Relaxed point defects in CaAlTiN3 (Cc)

Each is one defect in a periodic cell, named by the atoms that it adds and removes. Nearby atoms may have rearranged, and its site needn't be the most stable one. Unless it was free, the lattice is the bulk crystal's, which may come from another functional.

O in place of one N atom (Al12Ca12N35OTi12, atomic moments summing to 0.8 μB), loosely relaxed in r2SCAN:
72
Lattice="10.2659 0 0.0251 0.0295 0 -10.3677 -5.1182 8.8406 -5.1964" pbc="T T T"
N -3.108 8.08 -13.583
N 3.057 7.989 -13.548
N 0.01 7.478 -13.106
Ca 5.152 6.906 -12.992
Ti -1.778 6.879 -12.886
Al 1.77 6.812 -12.843
N 7.219 3.721 -10.996
N 3.066 3.763 -10.961
N -2.048 6.728 -10.977
N 2.058 6.66 -10.996
N 5.162 1.386 -10.478
N 0.022 4.303 -10.475
N 5.167 7.226 -10.503
Ca 0.017 1.853 -10.432
Ca 5.175 4.787 -10.395
Ca 0.049 7.769 -10.414
Ti 3.362 1.969 -10.275
Al 6.932 2.017 -10.271
Ti -1.764 4.927 -10.289
Al 1.782 4.966 -10.251
Al -3.359 7.904 -10.268
Ti 3.385 7.866 -10.294
N 3.074 2.108 -8.36
N 7.261 2.187 -8.422
N -2.062 5.077 -8.382
N 2.074 5.116 -8.397
N 3.081 7.993 -8.386
N -3.074 8.069 -8.414
O 0.143 1.668 -7.872
N 5.156 4.493 -7.902
N 0.022 7.471 -7.912
Ca 5.208 1.093 -7.818
Ca 0.041 4.053 -7.82
Ca 5.162 6.946 -7.806
Ti 8.515 0.95 -7.729
Ti 3.363 3.91 -7.679
Al 6.923 3.876 -7.657
Al 1.788 6.824 -7.661
Ti -1.771 6.878 -7.695
Al 1.815 0.927 -7.639
N 2.034 0.775 -5.798
N 8.238 0.833 -5.798
N 7.207 3.718 -5.811
N 3.061 3.768 -5.771
N -2.063 6.733 -5.783
N 2.062 6.665 -5.81
N 5.154 1.378 -5.324
N 0.01 4.319 -5.321
N 5.15 7.232 -5.315
Ca 0.02 1.89 -5.172
Ca 5.166 4.794 -5.217
Ca 0.044 7.771 -5.234
Ti 3.358 1.97 -5.094
Al 6.928 2.01 -5.087
Ti -1.778 4.931 -5.11
Al 1.769 4.972 -5.07
Al -3.377 7.905 -5.077
Ti 3.373 7.879 -5.091
N 3.071 2.099 -3.187
N 7.201 2.183 -3.237
N -2.093 5.08 -3.203
N 2.046 5.112 -3.215
N 0.023 1.611 -2.696
N 5.128 4.491 -2.717
Ca 5.178 1.083 -2.623
Ca 0.006 4.041 -2.621
Al 1.763 0.927 -2.473
Ti 8.485 0.962 -2.525
Ti 3.336 3.901 -2.502
Al 6.896 3.868 -2.48
N 2.041 0.763 -0.617
N 8.161 0.826 -0.63

O in place of one N atom (Al12Ca12N35OTi12, charge -1), loosely relaxed in r2SCAN:
72
Lattice="10.2659 0 0.0251 0.0295 0 -10.3677 -5.1182 8.8406 -5.1964" pbc="T T T"
N -3.043 8.108 -13.656
N 3.122 8.008 -13.538
N 0.062 7.444 -13.109
Ti -1.766 6.853 -12.968
Ca 5.223 6.988 -12.989
Al 1.81 6.824 -12.849
N -2.148 6.725 -11.113
N 3.095 3.78 -10.963
N 2.091 6.663 -10.992
N 7.199 3.751 -10.926
N 5.162 1.345 -10.493
N 0.047 4.339 -10.489
N 5.155 7.298 -10.499
Ca 0.062 1.885 -10.422
Ca 5.188 4.848 -10.409
Ca -0.016 7.677 -10.426
Ti 3.385 1.971 -10.29
Al -3.341 7.928 -10.317
Ti 3.368 7.882 -10.275
Al 6.907 2.039 -10.24
Ti -1.706 5.019 -10.226
Al 1.807 4.972 -10.248
N -3.023 8.068 -8.47
N 3.084 2.134 -8.379
N 7.156 2.12 -8.375
N 2.097 5.134 -8.394
N 3.106 8.021 -8.357
O -2.098 4.844 -8.279
N 0.015 1.611 -7.922
N 5.178 4.563 -7.915
Ti -1.697 6.825 -7.854
N 0.076 7.5 -7.858
Ca 5.142 0.993 -7.819
Ca 0.059 4.047 -7.803
Ca 5.202 7.003 -7.809
Al 1.776 0.947 -7.691
Ti 8.498 0.969 -7.667
Ti 3.393 3.929 -7.691
Al 6.855 3.784 -7.613
Al 1.814 6.836 -7.65
N 2.06 0.796 -5.84
N 8.206 0.837 -5.759
N 7.166 3.68 -5.787
N 3.113 3.792 -5.783
N -2.092 6.662 -5.834
N 2.09 6.668 -5.799
N 5.144 1.318 -5.297
N 0.047 4.308 -5.327
N 5.152 7.29 -5.326
Ca -0.002 7.72 -5.272
Ca 0.034 1.878 -5.224
Ca 5.193 4.857 -5.193
Ti 3.372 1.976 -5.111
Ti -1.784 4.903 -5.13
Al 1.795 4.963 -5.074
Al -3.331 7.901 -5.136
Ti 3.368 7.886 -5.088
Al 6.889 1.995 -5.037
N 3.064 2.124 -3.206
N 7.176 2.168 -3.181
N -2.075 5.024 -3.221
N 2.078 5.124 -3.22
N 0.016 1.581 -2.729
N 5.15 4.541 -2.701
Ca 5.147 1.054 -2.629
Ca 0.028 4.049 -2.638
Al 1.781 0.923 -2.509
Ti 8.486 0.98 -2.477
Ti 3.365 3.92 -2.507
Al 6.91 3.875 -2.418
N 2.066 0.772 -0.662
N 8.195 0.849 -0.567

O in place of one N atom (Al24Ca24N71OTi24, charge +1), relaxed in r2SCAN:
144
Lattice="-0.0148 -11.7875 5.1839 -10.2511 -5.8938 -5.209 10.2806 -5.8938 -5.1588" pbc="T T T"
N -2.044 -12.589 -8.366
N 2.027 -12.558 -8.398
N 3.043 -9.666 -8.377
N -2.999 -9.62 -8.415
O 0.092 -10.19 -7.952
N 0.028 -16.135 -7.913
Ca 0.035 -13.733 -7.822
Al 1.814 -10.875 -7.658
Ti -1.754 -10.826 -7.705
N -2.062 -16.857 -5.79
N 2.075 -16.911 -5.811
N -3.058 -13.956 -5.824
N 3.062 -13.892 -5.792
N 2.01 -10.996 -5.817
N -2.035 -10.93 -5.834
N -3.056 -8.069 -5.828
N 7.196 -8.06 -5.795
N -7.196 -8.009 -5.801
N 3.066 -8.013 -5.786
Ca 0.052 -21.687 -5.288
N 0.025 -19.266 -5.3
N 0.01 -13.378 -5.333
N -5.104 -10.419 -5.339
N 5.139 -10.41 -5.311
N 0.024 -7.479 -5.335
Ca 0.038 -15.83 -5.214
Ca -5.106 -12.868 -5.232
Ca 5.168 -12.867 -5.214
Ca -5.095 -6.97 -5.241
Ca 5.158 -6.969 -5.214
Ti -1.768 -18.653 -5.104
Al 1.784 -18.606 -5.072
Al -3.352 -15.659 -5.085
Ti 3.363 -15.695 -5.101
Ti -1.764 -12.759 -5.117
Al 1.762 -12.71 -5.079
Ca 0.03 -9.886 -5.13
Ti -6.898 -9.809 -5.121
Al -3.355 -9.76 -5.087
Ti 3.35 -9.808 -5.101
Al 6.904 -9.763 -5.062
Ti -1.766 -6.863 -5.109
Ti 8.497 -6.866 -5.093
Al -8.5 -6.826 -5.1
Al 1.778 -6.818 -5.071
N -2.058 -18.515 -3.195
N 2.066 -18.444 -3.217
N -7.195 -15.566 -3.211
N 3.06 -15.554 -3.194
N -3.06 -15.5 -3.234
N 7.194 -15.506 -3.199
N -8.191 -12.56 -3.245
N -2.067 -12.603 -3.215
N 2.056 -12.551 -3.228
N 8.186 -12.615 -3.174
N -7.205 -9.662 -3.213
N 3.054 -9.666 -3.199
N -3.059 -9.611 -3.239
N 7.205 -9.598 -3.211
N -2.075 -6.719 -3.207
N 2.065 -6.664 -3.221
N 3.065 -3.773 -3.186
N -3.069 -3.71 -3.233
N -5.11 -19.063 -2.744
N 5.141 -19.052 -2.715
N 0.015 -16.108 -2.722
N -5.119 -13.154 -2.737
N 5.144 -13.154 -2.711
N 0.012 -10.196 -2.71
N -5.129 -7.26 -2.745
N 5.147 -7.256 -2.717
Ca -5.102 -4.805 -2.654
N 0.013 -4.323 -2.724
Ca 0.044 -19.513 -2.638
Ca -5.097 -16.602 -2.65
Ca 5.153 -16.599 -2.625
Ca 0.026 -13.657 -2.63
Ca -5.103 -10.708 -2.648
Ca 5.159 -10.706 -2.625
Ca 0.026 -7.734 -2.605
Ca 5.159 -4.812 -2.625
Al -3.354 -19.694 -2.489
Ti 3.356 -19.653 -2.507
Ti -1.773 -16.707 -2.513
Al 1.777 -16.745 -2.476
Ti -6.904 -13.767 -2.527
Al -3.36 -13.801 -2.496
Ti 3.354 -13.757 -2.506
Al 6.899 -13.808 -2.462
Al -8.487 -10.867 -2.504
Al 1.77 -10.86 -2.471
Ti -1.778 -10.813 -2.499
Ti 8.484 -10.821 -2.49
Ti -6.918 -7.864 -2.535
Al -3.365 -7.913 -2.495
Ti 3.355 -7.869 -2.506
Al 6.898 -7.909 -2.465
Al 1.774 -4.967 -2.481
Ti -1.78 -4.92 -2.521
N -8.216 -16.914 -0.652
N -2.081 -16.854 -0.609
N 2.067 -16.91 -0.626
N 8.214 -16.851 -0.573
N -3.072 -13.96 -0.643
N 7.192 -13.967 -0.606
N -7.21 -13.908 -0.618
N 3.053 -13.907 -0.599
N -2.078 -10.958 -0.598
N 2.061 -11.018 -0.624
N -3.078 -8.072 -0.643
N 3.053 -8.015 -0.601
N -2.09 -5.065 -0.614
N 2.066 -5.123 -0.629
N -5.13 -16.31 -0.142
N 5.148 -16.312 -0.107
N 0.005 -13.366 -0.132
Ca -5.109 -12.86 -0.06
N -5.131 -10.41 -0.148
N 5.142 -10.413 -0.126
N 0.003 -7.456 -0.125
Ca 0.019 -4.048 -0.053
N -0.006 -1.591 -0.132
Ca 0.023 -15.814 -0.041
Ca 5.149 -12.862 -0.035
Ca 0.027 -9.911 -0.037
Ti -6.918 -15.706 0.055
Al -3.37 -15.656 0.098
Ti 3.355 -15.7 0.092
Al 6.904 -15.668 0.114
Ti -1.782 -12.758 0.084
Al 1.763 -12.715 0.114
Al -3.373 -9.765 0.105
Ti 3.353 -9.811 0.089
Ti -1.793 -6.861 0.077
Al 1.768 -6.819 0.113
N -2.08 -12.613 1.994
N 2.052 -12.56 1.967
Ca 0.017 -13.665 2.546
N 0.002 -10.196 2.469
Ca 0.016 -7.74 2.537
Al -3.379 -13.802 2.691
Ti 3.345 -13.763 2.681
Al 1.76 -10.862 2.699
Ti -1.785 -10.813 2.666
